Relaxed structures: In0.125Al0.3125Ga0.5625N/AlN on GaN(0001)

Each layer is strained to the substrate's lattice, and an alloy is one quasirandom cell.

A superlattice of the two layers (Al33Ga12In3N48), relaxed in r2SCAN:
96
Lattice="6.364 0 0 -3.182 5.5114 0 0 0 30.3058" pbc="T T T"
N 4.68 0.865 0.628
N 1.682 0.827 0.651
N 3.219 3.696 0.719
N -0.034 3.799 0.651
Ga 3.184 1.824 1.331
Al -1.575 4.602 1.321
Ga 1.58 4.601 1.331
In 0.002 1.838 1.358
N -1.546 4.619 3.247
N 3.188 1.792 3.319
N 1.555 4.62 3.319
N 0.002 1.838 3.499
Al 1.607 0.903 3.923
Al -0.005 3.695 3.923
Ga 3.196 3.682 3.871
Al 4.766 0.914 3.952
N 1.608 0.903 5.819
N -0.005 3.697 5.819
N 3.197 3.683 5.827
N 4.768 0.916 5.861
Ga 0.023 1.851 6.435
Ga 3.17 1.854 6.467
Ga -1.591 4.593 6.493
Ga 1.6 4.573 6.467
N 0.108 1.899 8.4
N 3.094 1.946 8.417
N 1.641 4.462 8.417
N -1.629 4.571 8.469
Ga 1.613 0.92 9.07
In 4.771 0.917 9.087
Ga 0.012 3.692 9.07
Al 3.181 3.673 9.099
N 1.689 0.828 11.037
N -0.029 3.805 11.037
N 3.218 3.695 11.059
N 4.689 0.87 11.2
Al -1.581 4.599 11.699
Ga 3.166 1.843 11.753
In 0.038 1.859 11.787
Ga 1.588 4.576 11.753
N -1.558 4.612 13.647
N 3.164 1.798 13.736
N 1.548 4.597 13.736
N -0.003 1.836 13.924
Al 1.595 0.899 14.346
Al 4.751 0.906 14.335
Al -0.015 3.688 14.346
Ga 3.185 3.676 14.31
N 1.597 0.9 16.24
N 4.753 0.907 16.235
N -0.013 3.689 16.24
N 3.181 3.674 16.275
Al -0.008 1.833 16.772
Al 3.176 1.828 16.811
Al -1.594 4.591 16.828
Al 1.58 4.593 16.812
N -0.005 1.834 18.68
N 3.176 1.834 18.703
N -1.596 4.59 18.713
N 1.585 4.59 18.703
Al 1.583 0.919 19.262
Al 4.771 0.917 19.259
Al -0.004 3.667 19.262
Al 3.175 3.671 19.265
N 1.586 0.918 21.155
N 4.771 0.917 21.152
N -0.003 3.67 21.155
N 3.177 3.672 21.158
Al -0.004 1.835 21.719
Al 3.179 1.834 21.716
Al -1.594 4.591 21.715
Al 1.586 4.592 21.716
N -0.003 1.836 23.611
N 3.18 1.834 23.609
N -1.592 4.592 23.609
N 1.587 4.593 23.609
Al 1.588 0.918 24.171
Al 4.771 0.918 24.173
Al -0.002 3.673 24.171
Al 3.18 3.673 24.165
N 1.589 0.919 26.065
N 4.773 0.919 26.07
N 0 3.672 26.065
N 3.181 3.674 26.053
Al 0.001 1.838 26.636
Al 3.179 1.843 26.622
Al -1.596 4.59 26.62
Al 1.595 4.587 26.622
N 0.002 1.838 28.542
N 3.181 1.847 28.513
N -1.598 4.589 28.506
N 1.599 4.587 28.513
Al 1.608 0.907 29.075
Al 4.758 0.91 29.061
Al -0.002 3.695 29.075
Al 3.186 3.676 29.102

A superlattice of the two layers (Al32Ga14In2N48), relaxed in r2SCAN:
96
Lattice="6.364 0 0 -3.182 5.5114 0 0 0 30.3058" pbc="T T T"
N 0.001 1.838 0.723
N 3.188 1.796 0.7
N -1.55 4.616 0.688
N 1.558 4.618 0.7
Al 1.595 0.917 1.28
Al 4.776 0.92 1.298
Al 0 3.679 1.28
Ga 3.19 3.679 1.276
N 1.597 0.912 3.182
N 4.777 0.921 3.216
N -0.003 3.682 3.182
N 3.193 3.681 3.219
Ga 0.021 1.849 3.825
Ga 3.17 1.849 3.834
Ga 1.595 4.576 3.834
Ga -1.587 4.595 3.855
N 0.104 1.897 5.785
N 3.094 1.942 5.789
N 1.638 4.465 5.789
N -1.627 4.572 5.838
Ga 1.613 0.918 6.449
Ga 0.011 3.694 6.449
In 4.767 0.915 6.476
Al 3.18 3.673 6.468
N 1.691 0.828 8.418
N 3.219 3.696 8.436
N -0.028 3.806 8.418
N 4.691 0.871 8.587
Ga 3.167 1.844 9.139
Al -1.58 4.599 9.085
Ga 1.59 4.576 9.139
In 0.041 1.861 9.172
N -1.558 4.612 11.038
N 3.164 1.799 11.127
N 1.548 4.596 11.127
N -0.002 1.836 11.307
Al 1.593 0.9 11.736
Al 4.753 0.907 11.724
Al -0.015 3.686 11.736
Ga 3.185 3.676 11.701
N 1.593 0.901 13.634
N 4.754 0.908 13.628
N -0.014 3.685 13.634
N 3.179 3.673 13.667
Ga -0.009 1.832 14.25
Ga 3.174 1.828 14.285
Ga -1.596 4.59 14.301
Ga 1.579 4.591 14.285
N -0.006 1.833 16.238
N 3.175 1.833 16.256
N -1.597 4.59 16.265
N 1.584 4.589 16.256
Al 1.582 0.918 16.808
Al 4.769 0.916 16.805
Al -0.005 3.667 16.808
Al 3.175 3.67 16.809
N 1.585 0.917 18.706
N 4.769 0.916 18.704
N -0.004 3.67 18.706
N 3.177 3.671 18.706
Al -0.005 1.834 19.273
Al 3.177 1.835 19.27
Al -1.596 4.59 19.268
Al 1.586 4.59 19.27
N -0.003 1.835 21.169
N 3.179 1.835 21.166
N -1.594 4.591 21.166
N 1.587 4.591 21.166
Al 1.588 0.916 21.732
Al 4.769 0.916 21.732
Al -0.003 3.673 21.732
Al 3.179 3.673 21.73
N 1.59 0.917 23.628
N 4.771 0.917 23.628
N -0.002 3.674 23.628
N 3.181 3.673 23.627
Al -0.001 1.836 24.19
Al 3.181 1.837 24.192
Al -1.593 4.592 24.192
Al 1.59 4.592 24.192
N 0 1.837 26.084
N 3.182 1.837 26.088
N -1.591 4.593 26.089
N 1.591 4.593 26.088
Al 1.59 0.92 26.65
Al 4.775 0.919 26.649
Al 0.001 3.672 26.65
Al 3.181 3.674 26.655
N 1.59 0.922 28.545
N 4.777 0.921 28.544
N 0.003 3.671 28.545
N 3.183 3.675 28.553
Al 0.001 1.837 29.12
Al 3.185 1.833 29.11
Al -1.585 4.596 29.104
Al 1.589 4.597 29.11
